Relaxed structures: Pmn21 AgCu2PS4(010) on P4mm PbTiO3(100)

2 cells of AgCu2PS4(010) on 6 of PbTiO3(100), with [100] along [010]; the film is strained by +2.8% and +0.8% in the plane and −1.8% along its normal. The learned potential PET-MAD placed the film on the substrate, for up to three pairs of terminations. DFT then relaxed up to 6 Å on each side of the interface, with the rest of the substrate held and the rest of the film rigid, and the same atoms of each slab alone.

The interface (12 Ag, 24 Cu, 90 O, 12 P, 30 Pb, 48 S and 30 Ti atoms), relaxed in r2SCAN+rVV10:
246
Lattice="7.7907 0 0 0 12.3988 0 0 0 50.4" pbc="T T F"
O 1.945 2.581 7.128
O 5.841 2.581 7.128
Pb 0.01 3.959 7.14
Pb 3.905 3.959 7.14
O 1.945 6.714 7.128
O 5.841 6.714 7.128
Pb 0.01 8.092 7.14
Pb 3.905 8.092 7.14
O 1.945 10.847 7.128
O 5.841 10.847 7.128
Pb 0.01 12.225 7.14
Pb 3.905 12.225 7.14
O 1.941 0.439 8.989
O 5.837 0.439 8.989
Ti 1.952 2.214 8.976
Ti 5.847 2.214 8.976
O 3.893 2.578 9.008
O 7.788 2.578 9.008
O 1.941 4.572 8.989
O 5.837 4.572 8.989
Ti 1.952 6.347 8.976
Ti 5.847 6.347 8.976
O 3.893 6.712 9.008
O 7.788 6.712 9.008
O 1.941 8.704 8.989
O 5.837 8.704 8.989
Ti 1.952 10.479 8.976
Ti 5.847 10.479 8.976
O 3.893 10.844 9.008
O 7.788 10.844 9.008
O 1.944 2.558 10.98
O 5.839 2.558 10.98
Pb 0.008 4.118 11.004
Pb 3.903 4.118 11.004
O 1.944 6.691 10.98
O 5.839 6.691 10.98
Pb 0.008 8.251 11.004
Pb 3.903 8.251 11.004
O 1.944 10.824 10.98
O 5.839 10.824 10.98
Pb 0.008 12.384 11.004
Pb 3.903 12.384 11.004
O 1.948 0.443 12.914
O 5.843 0.443 12.914
Ti 1.948 2.231 12.914
Ti 5.843 2.231 12.914
O 0 2.542 12.914
O 3.895 2.542 12.914
O 1.948 4.576 12.914
O 5.843 4.576 12.914
Ti 1.948 6.364 12.914
Ti 5.843 6.364 12.914
O 0 6.676 12.914
O 3.895 6.676 12.914
O 1.948 8.709 12.914
O 5.843 8.709 12.914
Ti 1.948 10.496 12.914
Ti 5.843 10.496 12.914
O 0 10.808 12.914
O 3.895 10.808 12.914
Pb 0 0.016 14.862
Pb 3.895 0.016 14.862
O 1.948 2.542 14.862
O 5.843 2.542 14.862
Pb 0 4.149 14.862
Pb 3.895 4.149 14.862
O 1.948 6.676 14.862
O 5.843 6.676 14.862
Pb 0 8.282 14.862
Pb 3.895 8.282 14.862
O 1.948 10.808 14.862
O 5.843 10.808 14.862
O 1.948 0.443 16.809
O 5.843 0.443 16.809
Ti 1.948 2.231 16.809
Ti 5.843 2.231 16.809
O 0 2.542 16.809
O 3.895 2.542 16.809
O 1.948 4.576 16.809
O 5.843 4.576 16.809
Ti 1.948 6.364 16.809
Ti 5.843 6.364 16.809
O 0 6.676 16.809
O 3.895 6.676 16.809
O 1.948 8.709 16.809
O 5.843 8.709 16.809
Ti 1.948 10.496 16.809
Ti 5.843 10.496 16.809
O 0 10.808 16.809
O 3.895 10.808 16.809
Pb 0 0.016 18.757
Pb 3.895 0.016 18.757
O 1.948 2.542 18.757
O 5.843 2.542 18.757
Pb 0 4.149 18.757
Pb 3.895 4.149 18.757
O 1.948 6.676 18.757
O 5.843 6.676 18.757
Pb 0 8.282 18.757
Pb 3.895 8.282 18.757
O 1.948 10.808 18.757
O 5.843 10.808 18.757
Ti 1.954 2.187 20.638
Ti 5.843 2.184 20.636
O 3.895 2.559 20.619
O 1.956 0.43 20.688
O 5.836 0.428 20.686
O 0 2.532 20.713
O 1.956 4.648 20.729
O 5.831 4.649 20.73
Ti 1.95 6.444 20.706
Ti 5.843 6.445 20.706
O 3.895 6.682 20.734
O 1.949 8.68 20.681
O 5.844 8.68 20.679
Ti 1.946 10.446 20.695
Ti 5.849 10.447 20.695
O 0.001 10.763 20.695
O 3.896 10.777 20.667
O 0 6.695 20.765
Pb 3.904 4.273 22.481
O 5.717 2.549 22.557
O 2.064 2.554 22.561
Pb 0.009 4.199 22.619
Pb 3.904 0.041 22.712
O 1.986 6.699 22.742
O 5.805 6.703 22.743
O 2.001 10.661 22.692
O 5.788 10.655 22.691
Pb 0.015 0.118 22.798
Pb 3.893 8.313 23.022
Pb 7.789 8.303 22.956
O 1.956 0.476 24.326
O 5.82 0.469 24.324
Ti 2.035 2.275 24.362
Ti 5.842 2.267 24.351
O 7.766 2.412 24.366
O 1.909 4.428 24.475
O 5.854 4.431 24.47
Ti 1.959 10.656 24.546
Ti 5.838 10.656 24.543
Ti 1.935 6.163 24.563
Ti 5.836 6.164 24.563
O 0.001 6.541 24.59
O 0 10.847 24.562
O 3.881 2.453 24.708
O 3.895 6.528 24.746
O 3.895 10.898 24.703
O 1.977 8.863 24.885
O 5.815 8.863 24.886
Cu 1.956 8.427 26.807
Cu 5.848 8.427 26.807
S 1.714 12.002 27.059
S 6.094 12.006 27.06
S 1.749 6.105 27.163
S 6.059 6.105 27.164
S 0.008 3.104 27.35
Cu 1.782 1.789 27.575
Cu 6.021 1.793 27.578
S 0.006 9.214 27.743
P 0.009 5.214 27.831
Ag 3.905 4.979 27.979
S 3.901 8.678 27.987
P 0.008 11.248 27.954
S 3.901 2.482 28.09
Ag 3.906 11.167 28.115
Ag 0.009 1.995 29.749
S 0.01 5.508 29.89
S 0.01 11.85 29.944
Ag 0.009 8.03 30.024
P 3.901 8.184 30.032
P 3.901 1.976 30.127
S 3.903 6.119 30.337
S 3.903 12.321 30.408
Cu 1.992 5.047 30.926
Cu 5.814 5.045 30.917
Cu 1.971 11.22 30.924
Cu 5.835 11.217 30.914
S 2.191 2.766 31.006
S 5.613 2.766 31.001
S 2.211 8.958 30.99
S 5.593 8.958 30.985
S 6.113 5.881 33.049
S 6.113 12.08 33.049
S 1.72 5.874 33.063
S 1.72 12.073 33.063
Cu 1.958 1.959 33.165
Cu 5.854 1.959 33.157
Cu 1.958 8.158 33.165
Cu 5.854 8.158 33.157
S 7.787 3.013 33.726
S 7.787 9.212 33.726
P 0.012 5.084 33.954
P 0.012 11.284 33.954
S 3.9 2.498 34.239
Ag 3.92 5.023 34.165
S 3.9 8.697 34.239
Ag 3.92 11.223 34.165
Ag 0.026 1.923 36.039
S 0.006 5.6 35.964
Ag 0.026 8.122 36.039
S 0.006 11.8 35.964
P 3.911 1.987 36.249
P 3.911 8.187 36.249
S 3.892 6.116 36.479
S 3.892 12.315 36.479
Cu 1.957 5.062 37.045
Cu 5.853 5.06 37.035
Cu 1.957 11.261 37.045
Cu 5.853 11.259 37.035
S 5.617 2.776 37.141
S 5.617 8.975 37.141
S 2.221 2.785 37.154
S 2.221 8.984 37.154
S 1.72 5.886 39.184
S 6.088 5.883 39.18
S 1.72 12.086 39.184
S 6.088 12.082 39.18
Cu 1.97 1.972 39.31
Cu 5.846 1.967 39.298
Cu 1.97 8.172 39.31
Cu 5.846 8.166 39.298
S 0.011 3.027 39.802
S 0.011 9.226 39.802
P 0.009 5.091 40.055
P 0.009 11.29 40.055
S 3.91 2.465 40.377
Ag 3.904 5.025 40.402
S 3.91 8.665 40.377
Ag 3.904 11.224 40.402
S 0.009 5.625 42.069
S 0.009 11.825 42.069
Ag 0.012 1.966 42.15
Ag 0.012 8.165 42.15
P 3.907 2.023 42.441
P 3.907 8.222 42.441
Cu 2.088 4.896 42.583
Cu 5.722 4.894 42.579
Cu 2.088 11.095 42.583
Cu 5.722 11.093 42.579
S 3.906 6.145 42.848
S 3.906 12.344 42.848
S 2.211 2.787 43.304
S 5.604 2.784 43.305
S 2.211 8.986 43.304
S 5.604 8.983 43.305

The strained slab of Pmn21 AgCu2PS4(010) alone (12 Ag, 24 Cu, 12 P and 48 S atoms), relaxed in r2SCAN+rVV10:
96
Lattice="7.7907 0 0 0 12.3988 0 0 0 30.24" pbc="T T F"
S 1.716 5.867 6.924
S 6.103 5.87 6.924
S 1.714 12.067 6.924
S 6.1 12.068 6.926
S 0.007 3.029 7.405
S 0.008 9.228 7.406
Cu 1.82 1.785 7.623
Cu 5.984 1.786 7.626
Cu 1.82 7.985 7.623
Cu 5.984 7.986 7.625
P 0.014 5.122 7.799
P 0.012 11.321 7.799
S 3.902 2.522 8.144
Ag 3.913 5.061 8.052
S 3.902 8.722 8.143
Ag 3.907 11.261 8.054
Ag 0.008 1.92 9.821
Ag 0.008 8.119 9.821
S 0.012 5.555 9.855
S 0.013 11.755 9.856
P 3.902 1.977 10.156
P 3.902 8.176 10.155
S 3.904 6.112 10.406
S 3.905 12.312 10.408
Cu 1.956 5.04 10.931
Cu 5.855 5.04 10.921
Cu 1.956 11.239 10.931
Cu 5.856 11.239 10.921
S 2.186 2.756 11.037
S 5.619 2.758 11.032
S 2.186 8.955 11.037
S 5.619 8.957 11.032
S 1.721 5.858 13.086
S 6.114 5.866 13.072
S 1.721 12.058 13.086
S 6.114 12.065 13.072
Cu 1.959 1.944 13.187
Cu 5.854 1.944 13.18
Cu 1.959 8.143 13.187
Cu 5.854 8.143 13.18
S 7.787 2.998 13.748
S 7.787 9.197 13.748
P 0.013 5.069 13.976
P 0.013 11.268 13.976
Ag 3.921 5.008 14.187
Ag 3.921 11.208 14.187
S 3.901 2.483 14.261
S 3.901 8.682 14.261
S 0.007 5.585 15.986
S 0.007 11.784 15.986
Ag 0.027 1.908 16.062
Ag 0.027 8.107 16.062
P 3.912 1.972 16.272
P 3.912 8.172 16.272
S 3.893 6.101 16.501
S 3.893 12.3 16.501
Cu 1.958 5.047 17.067
Cu 5.854 5.045 17.057
Cu 1.958 11.246 17.067
Cu 5.854 11.244 17.057
S 2.222 2.77 17.177
S 5.618 2.76 17.163
S 2.222 8.969 17.177
S 5.618 8.96 17.163
S 1.721 5.871 19.206
S 6.089 5.868 19.202
S 1.721 12.071 19.206
S 6.089 12.067 19.202
Cu 1.971 1.957 19.332
Cu 5.847 1.952 19.32
Cu 1.971 8.157 19.332
Cu 5.847 8.151 19.32
S 0.012 3.012 19.824
S 0.012 9.211 19.824
P 0.01 5.076 20.077
P 0.01 11.275 20.077
S 3.911 2.45 20.399
Ag 3.905 5.01 20.424
S 3.911 8.65 20.399
Ag 3.905 11.209 20.424
S 0.01 5.61 22.091
S 0.01 11.81 22.091
Ag 0.013 1.951 22.173
Ag 0.013 8.15 22.173
P 3.908 2.008 22.463
P 3.908 8.207 22.463
Cu 2.089 4.881 22.606
Cu 5.723 4.879 22.602
Cu 2.089 11.08 22.606
Cu 5.723 11.078 22.602
S 3.907 6.13 22.87
S 3.907 12.329 22.87
S 2.212 2.772 23.327
S 5.605 2.769 23.327
S 2.212 8.971 23.327
S 5.605 8.968 23.327

The interface (12 Ag, 24 Cu, 90 O, 12 P, 30 Pb, 48 S and 30 Ti atoms), relaxed in r2SCAN+rVV10:
246
Lattice="7.7907 0 0 0 12.3988 0 0 0 50.4" pbc="T T F"
O 0.003 2.51 6.79
O 3.898 2.51 6.79
O 0.003 6.643 6.79
O 3.898 6.643 6.79
O 0.003 10.776 6.79
O 3.898 10.776 6.79
O 1.948 0.468 6.9
O 5.844 0.468 6.9
O 1.948 4.601 6.9
O 5.844 4.601 6.9
O 1.948 8.734 6.9
O 5.844 8.734 6.9
Ti 1.945 2.236 6.979
Ti 5.841 2.236 6.979
Ti 1.945 6.369 6.979
Ti 5.841 6.369 6.979
Ti 1.945 10.502 6.979
Ti 5.841 10.502 6.979
Pb 0 0.076 8.643
Pb 3.895 0.076 8.643
Pb 0 4.209 8.643
Pb 3.895 4.209 8.643
Pb 0 8.342 8.643
Pb 3.895 8.342 8.643
O 1.948 2.512 8.788
O 5.843 2.512 8.788
O 1.948 6.645 8.788
O 5.843 6.645 8.788
O 1.948 10.778 8.788
O 5.843 10.778 8.788
O 1.946 0.462 10.754
O 5.841 0.462 10.754
Ti 1.941 2.227 10.774
Ti 5.837 2.227 10.774
O 0.001 2.549 10.751
O 3.896 2.549 10.751
O 1.946 4.594 10.754
O 5.841 4.594 10.754
Ti 1.941 6.36 10.774
Ti 5.837 6.36 10.774
O 0.001 6.682 10.751
O 3.896 6.682 10.751
O 1.946 8.727 10.754
O 5.841 8.727 10.754
Ti 1.941 10.492 10.774
Ti 5.837 10.492 10.774
O 0.001 10.815 10.751
O 3.896 10.815 10.751
Pb 0 0.016 12.687
Pb 3.895 0.016 12.687
O 1.948 2.542 12.687
O 5.843 2.542 12.687
Pb 0 4.149 12.687
Pb 3.895 4.149 12.687
O 1.948 6.676 12.687
O 5.843 6.676 12.687
Pb 0 8.282 12.687
Pb 3.895 8.282 12.687
O 1.948 10.808 12.687
O 5.843 10.808 12.687
O 1.948 0.443 14.635
O 5.843 0.443 14.635
Ti 1.948 2.231 14.635
Ti 5.843 2.231 14.635
O 0 2.542 14.635
O 3.895 2.542 14.635
O 1.948 4.576 14.635
O 5.843 4.576 14.635
Ti 1.948 6.364 14.635
Ti 5.843 6.364 14.635
O 0 6.676 14.635
O 3.895 6.676 14.635
O 1.948 8.709 14.635
O 5.843 8.709 14.635
Ti 1.948 10.496 14.635
Ti 5.843 10.496 14.635
O 0 10.808 14.635
O 3.895 10.808 14.635
Pb 0 0.016 16.583
Pb 3.895 0.016 16.583
O 1.948 2.542 16.583
O 5.843 2.542 16.583
Pb 0 4.149 16.583
Pb 3.895 4.149 16.583
O 1.948 6.676 16.583
O 5.843 6.676 16.583
Pb 0 8.282 16.583
Pb 3.895 8.282 16.583
O 1.948 10.808 16.583
O 5.843 10.808 16.583
O 1.948 0.443 18.53
O 5.843 0.443 18.53
Ti 1.948 2.231 18.53
Ti 5.843 2.231 18.53
O 0 2.542 18.53
O 3.895 2.542 18.53
O 1.948 4.576 18.53
O 5.843 4.576 18.53
Ti 1.948 6.364 18.53
Ti 5.843 6.364 18.53
O 0 6.676 18.53
O 3.895 6.676 18.53
O 1.948 8.709 18.53
O 5.843 8.709 18.53
Ti 1.948 10.496 18.53
Ti 5.843 10.496 18.53
O 0 10.808 18.53
O 3.895 10.808 18.53
Pb 3.9 4.112 20.432
Pb 7.785 4.113 20.432
Pb 3.899 8.271 20.431
Pb 7.788 8.271 20.431
Pb 3.901 12.391 20.446
Pb 7.786 12.391 20.446
O 1.947 2.54 20.457
O 5.843 2.538 20.458
O 1.947 6.709 20.459
O 5.843 6.707 20.463
O 1.948 10.813 20.474
O 5.843 10.811 20.477
O 3.896 2.546 22.395
O 7.788 2.546 22.397
O 1.946 4.573 22.399
O 5.844 4.577 22.407
Ti 1.948 6.355 22.438
O 3.896 6.706 22.422
O 7.789 6.707 22.423
O 1.947 0.423 22.478
O 5.842 0.418 22.489
Ti 1.947 2.208 22.457
Ti 5.841 2.204 22.475
Ti 5.843 6.357 22.452
O 1.946 8.696 22.479
O 5.843 8.699 22.485
Ti 1.948 10.482 22.473
Ti 5.844 10.483 22.494
O 3.899 10.837 22.454
O 7.788 10.839 22.454
Pb 0.004 4.033 24.215
Pb 3.883 4.036 24.215
O 1.947 2.619 24.292
O 5.84 2.604 24.306
O 1.947 6.669 24.306
O 5.843 6.674 24.329
Pb 0.009 8.079 24.304
Pb 3.891 8.081 24.302
O 1.949 10.848 24.32
Pb 0.01 12.234 24.315
Pb 3.889 12.236 24.314
O 5.845 10.831 24.358
S 3.716 10.273 27.244
S 0.299 10.271 27.256
S 0.313 4.077 27.381
S 3.728 4.069 27.392
S 2.01 1.238 27.735
S 2.011 7.456 27.693
Cu 0.187 0.009 27.869
Cu 3.831 0.008 27.867
Cu 0.201 6.234 27.918
Cu 3.819 6.23 27.916
P 2.011 9.538 28.122
P 2.017 3.303 28.217
Ag 5.898 9.453 28.31
S 5.903 0.7 28.441
Ag 5.925 3.207 28.392
S 5.905 6.921 28.449
Ag 2.011 0.108 30.111
Ag 2.011 6.319 30.121
S 2.015 9.951 30.181
S 2.013 3.737 30.259
P 5.904 0.148 30.46
P 5.905 6.366 30.465
S 5.906 4.305 30.733
S 5.907 10.484 30.695
Cu 0.063 9.424 31.241
S 4.191 0.928 31.347
S 7.619 0.929 31.342
Cu 0.039 3.204 31.258
Cu 3.981 3.206 31.269
S 7.623 7.143 31.345
Cu 3.962 9.425 31.251
S 4.188 7.142 31.35
S 3.723 4.045 33.406
S 0.326 4.052 33.392
S 3.723 10.244 33.406
S 0.326 10.252 33.392
Cu 0.067 0.13 33.5
Cu 3.962 0.13 33.508
Cu 0.067 6.329 33.5
Cu 3.962 6.329 33.508
S 1.999 1.184 34.069
S 1.999 7.383 34.069
P 2.016 3.255 34.297
P 2.016 9.455 34.297
Ag 5.923 3.194 34.508
Ag 5.923 9.394 34.508
S 5.904 0.669 34.581
S 5.904 6.868 34.581
S 2.009 3.771 36.307
S 2.009 9.971 36.307
Ag 2.029 0.094 36.383
Ag 2.029 6.293 36.383
P 5.915 0.159 36.592
P 5.915 6.358 36.592
S 5.896 4.287 36.822
S 5.896 10.486 36.822
Cu 0.066 3.231 37.378
Cu 3.961 3.233 37.388
Cu 0.066 9.43 37.378
Cu 3.961 9.432 37.388
S 7.62 0.946 37.484
S 4.224 0.956 37.497
S 7.62 7.146 37.484
S 4.224 7.155 37.497
S 0.301 4.054 39.523
S 3.724 4.058 39.527
S 0.301 10.253 39.523
S 3.724 10.257 39.527
Cu 0.059 0.138 39.641
Cu 0.059 6.337 39.641
Cu 3.973 0.144 39.653
Cu 3.973 6.343 39.653
S 2.015 1.198 40.145
S 2.015 7.397 40.145
P 2.012 3.262 40.398
P 2.012 9.461 40.398
S 5.914 0.636 40.72
Ag 5.908 3.196 40.745
S 5.914 6.836 40.72
Ag 5.908 9.395 40.745
S 2.013 3.796 42.412
S 2.013 9.996 42.412
Ag 2.015 0.137 42.493
Ag 2.015 6.337 42.493
P 5.911 0.194 42.784
P 5.911 6.393 42.784
Cu 4.092 3.067 42.926
Cu 7.726 3.065 42.922
Cu 4.092 9.266 42.926
Cu 7.726 9.264 42.922
S 5.909 4.316 43.191
S 5.909 10.515 43.191
S 4.215 0.958 43.648
S 7.607 0.955 43.648
S 4.215 7.157 43.648
S 7.607 7.154 43.648
